Relaxed structures: P4/mmm BaNb4O6(001) on Fm-3m MgO(100)

1 cell of BaNb4O6(001) on 2 of MgO(100), with [010] along [001]; the film is strained by +0.1% and +0.1% in the plane and +0.0% along its normal. The learned potential PET-MAD placed the film on the substrate, for up to three pairs of terminations. DFT then relaxed up to 6 Å on each side of the interface, with the rest of the substrate held and the rest of the film rigid, and the same atoms of each slab alone.

The interface (2 Ba, 18 Mg, 8 Nb and 30 O atoms), relaxed in r2SCAN+rVV10:
58
Lattice="2.9591 2.9591 0 -2.9591 2.9591 0 0 0 48" pbc="T T F"
O 1.477 1.479 7.351
Mg -0.003 2.959 7.367
Mg 2.956 2.959 7.367
O 1.477 4.438 7.351
Mg 1.477 1.479 9.455
O -0.003 2.958 9.474
O 2.956 2.959 9.474
Mg 1.477 4.439 9.455
Mg -0.002 2.959 11.55
Mg 2.957 2.959 11.55
O 1.478 1.479 11.567
O 1.478 4.438 11.567
O 0 0 13.65
Mg -1.48 1.48 13.65
Mg 1.48 1.48 13.65
O 0 2.959 13.65
Mg 0 0 15.742
O -1.48 1.48 15.742
O 1.48 1.48 15.742
Mg 0 2.959 15.742
O 0 0 17.834
Mg -1.48 1.48 17.834
Mg 1.48 1.48 17.834
O 0 2.959 17.834
Mg 0 0 19.934
O -1.479 1.479 19.934
O 1.48 1.479 19.931
Mg 0 2.959 19.934
Mg -1.479 1.479 22.017
O -2.959 2.959 22.036
O 0 2.959 22.036
Mg -1.479 4.438 22.043
O -1.479 4.438 24.054
Mg -2.958 2.959 24.159
Mg 0.001 2.959 24.159
O -1.479 1.479 24.252
O -2.958 2.958 26.325
O 0.001 2.959 26.325
Nb -1.479 1.479 26.457
Nb -2.958 2.958 28.413
Nb 0.001 2.958 28.413
O -1.479 4.438 28.449
Nb -1.479 1.479 30.449
O -2.958 2.958 30.529
O 0.001 2.958 30.529
Ba -1.478 4.438 32.516
O 1.479 4.437 32.516
O -2.958 2.959 34.503
O 0.001 2.958 34.505
Nb 1.48 4.437 34.597
O 1.477 1.476 36.637
Nb 0.006 2.966 36.609
Nb 0.003 5.913 36.609
Nb -1.48 1.48 38.646
O 0.002 0.002 38.741
O -0.002 2.958 38.74
Ba -1.475 4.442 40.575
O 1.467 4.431 40.685

The strained slab of P4/mmm BaNb4O6(001) alone (2 Ba, 8 Nb and 12 O atoms), relaxed in r2SCAN+rVV10:
22
Lattice="2.9591 2.9591 0 -2.9591 2.9591 0 0 0 28" pbc="T T F"
O 0.001 2.954 6.833
O 0.001 5.914 6.833
Nb 1.481 4.434 6.927
Nb 0.002 2.955 8.884
Nb 0.002 5.912 8.884
O -1.478 4.434 8.95
Nb 1.48 4.434 10.944
O 0.001 2.954 11.017
O 0.001 5.914 11.017
Ba -1.478 4.434 13.008
O 1.479 4.433 13.008
O 0.001 2.954 14.997
O 0.001 5.915 14.995
Nb 1.48 4.433 15.088
Nb 0.006 2.962 17.101
O -1.483 4.432 17.129
Nb 0.003 5.91 17.101
Nb 1.479 4.435 19.138
O -2.957 2.957 19.233
O -0.002 2.954 19.232
Ba -1.475 4.438 21.067
O 1.467 4.427 21.177

The interface (2 Ba, 18 Mg, 8 Nb and 30 O atoms), relaxed in r2SCAN+rVV10:
58
Lattice="2.9591 2.9591 0 -2.9591 2.9591 0 0 0 48" pbc="T T F"
O 1.477 1.479 7.128
Mg -0.003 2.959 7.144
Mg 2.956 2.959 7.144
O 1.477 4.438 7.128
Mg 1.477 1.479 9.232
Mg 1.477 4.439 9.232
O -0.003 2.958 9.251
O 2.956 2.959 9.251
O 1.478 1.479 11.344
Mg -0.002 2.959 11.326
Mg 2.957 2.959 11.326
O 1.478 4.438 11.344
O 0 0 13.427
Mg -1.48 1.48 13.427
Mg 1.48 1.48 13.427
O 0 2.959 13.427
Mg 0 0 15.519
O -1.48 1.48 15.519
O 1.48 1.48 15.519
Mg 0 2.959 15.519
O 0 0 17.611
Mg -1.48 1.48 17.611
Mg 1.48 1.48 17.611
O 0 2.959 17.611
O -1.479 1.479 19.712
Mg -2.958 2.959 19.721
Mg 0 2.959 19.696
O -1.479 4.439 19.712
Mg -1.478 1.479 21.822
O -2.957 2.959 21.817
O 0.001 2.959 21.788
Mg -1.478 4.439 21.824
Mg -0.001 2.959 23.728
O -1.477 1.477 24.027
O 1.482 1.483 24.026
Mg -2.951 2.959 24.322
O -2.938 2.959 26.486
Ba 0.059 2.959 26.664
O -1.435 1.482 28.48
Nb -2.916 2.96 28.541
O -1.436 4.437 28.48
Nb -1.434 1.48 30.598
O 0.045 2.96 30.584
Nb -1.434 4.44 30.597
Nb -2.914 2.96 32.609
O -1.436 1.48 32.701
O -1.433 4.439 32.699
O -2.914 2.959 34.689
Ba 0.047 2.96 34.689
O -1.435 1.479 36.663
Nb -2.913 2.959 36.736
O -1.432 4.437 36.663
O 0.046 2.956 38.717
Nb -1.427 1.473 38.819
Nb -1.436 4.437 38.821
Nb -2.909 2.966 40.755
O -1.432 1.48 40.873
O -1.435 4.439 40.875

The strained slab of P4/mmm BaNb4O6(001) alone (2 Ba, 8 Nb and 12 O atoms), relaxed in r2SCAN+rVV10:
22
Lattice="2.9591 2.9591 0 -2.9591 2.9591 0 0 0 28" pbc="T T F"
O -2.903 2.958 6.812
Ba 0.056 2.962 6.958
O -1.425 1.481 8.777
Nb -2.904 2.961 8.847
O -1.426 4.441 8.777
Nb -1.428 1.485 10.904
O 0.056 2.961 10.897
Nb -1.429 4.436 10.903
Nb -2.905 2.961 12.912
O -1.426 1.481 13.004
O -1.424 4.44 13.003
O -2.905 2.96 14.992
Ba 0.056 2.961 14.992
O -1.426 1.48 16.966
Nb -2.903 2.96 17.04
O -1.423 4.438 16.967
O 0.056 2.957 19.021
Nb -1.418 1.474 19.123
Nb -1.427 4.438 19.125
Nb -2.9 2.967 21.058
O -1.423 1.482 21.177
O -1.426 4.44 21.178
